Relaxed crystal structures

Cu2AlTe2I (I-4m2), relaxed in r2SCAN:
{"group": "I-4m2", "cell": {"a": 4.258, "c": 18.157}, "sites": [["Al", "2a", 0, 0, 0], ["Cu", "4e", 0, 0, 0.3368], ["Te", "4f", 0, 0.5, 0.0869], ["I", "2d", 0, 0.5, 0.75]]}

Cu3AlTe2I2 (P-4m2), relaxed in r2SCAN:
{"group": "P-4m2", "cell": {"a": 4.259, "c": 12.088}, "sites": [["Al", "1a", 0, 0, 0], ["Cu", "2f", 0.5, 0.5, 0.245], ["Cu", "1d", 0, 0, 0.5], ["Te", "2g", 0, 0.5, 0.1306], ["I", "2g", 0, 0.5, 0.6246]]}

Cu3GaTe2I2 (P-4m2), relaxed in r2SCAN:
{"group": "P-4m2", "cell": {"a": 4.263, "c": 12.065}, "sites": [["Ga", "1a", 0, 0, 0], ["Cu", "2f", 0.5, 0.5, 0.2439], ["Cu", "1d", 0, 0, 0.5], ["Te", "2g", 0, 0.5, 0.1318], ["I", "2g", 0, 0.5, 0.6246]]}

Cu3InTe2I2 (P-4m2), relaxed in r2SCAN:
{"group": "P-4m2", "cell": {"a": 4.366, "c": 12.151}, "sites": [["In", "1a", 0, 0, 0], ["Cu", "2f", 0.5, 0.5, 0.2529], ["Cu", "1d", 0, 0, 0.5], ["Te", "2g", 0, 0.5, 0.146], ["I", "2g", 0, 0.5, 0.6197]]}

Cu4Si2SeS5 (P1), relaxed in r2SCAN:
{"group": "P1", "cell": {"a": 6.44, "b": 6.451, "c": 6.33, "alpha": 98.89, "beta": 98.8, "gamma": 120.74}, "sites": [["Si", "1a", 0.907, 0.077, 0.998], ["Si", "1a", 0.0804, 0.9125, 0.4989], ["Cu", "1a", 0.579, 0.3872, 0.9718], ["Cu", "1a", 0.3936, 0.5693, 0.4995], ["Cu", "1a", 0.219, 0.7494, 0.9705], ["Cu", "1a", 0.7308, 0.2206, 0.4761], ["Se", "1a", 0.2745, 0.4449, 0.0991], ["S", "1a", 0.4291, 0.2585, 0.5932], ["S", "1a", 0.6202, 0.0979, 0.0979], ["S", "1a", 0.0918, 0.6199, 0.5955], ["S", "1a", 0.9377, 0.7886, 0.1242], ["S", "1a", 0.7861, 0.9389, 0.6245]]}

Cu4Si2SeS5 (Cm), relaxed in r2SCAN:
{"group": "Cm", "cell": {"a": 6.417, "b": 10.977, "c": 6.126, "beta": 90.46}, "sites": [["Si", "2a", 0.17, 0, 0.505], ["Si", "2a", 0.8228, 0, 0.019], ["Cu", "4b", 0.3472, 0.1727, 0.0523], ["Cu", "4b", 0.6639, 0.1614, 0.5448], ["Se", "2a", 0.163, 0, 0.8913], ["S", "2a", 0.8434, 0, 0.3863], ["S", "4b", 0.3242, 0.1625, 0.4195], ["S", "4b", 0.6758, 0.1613, 0.9172]]}
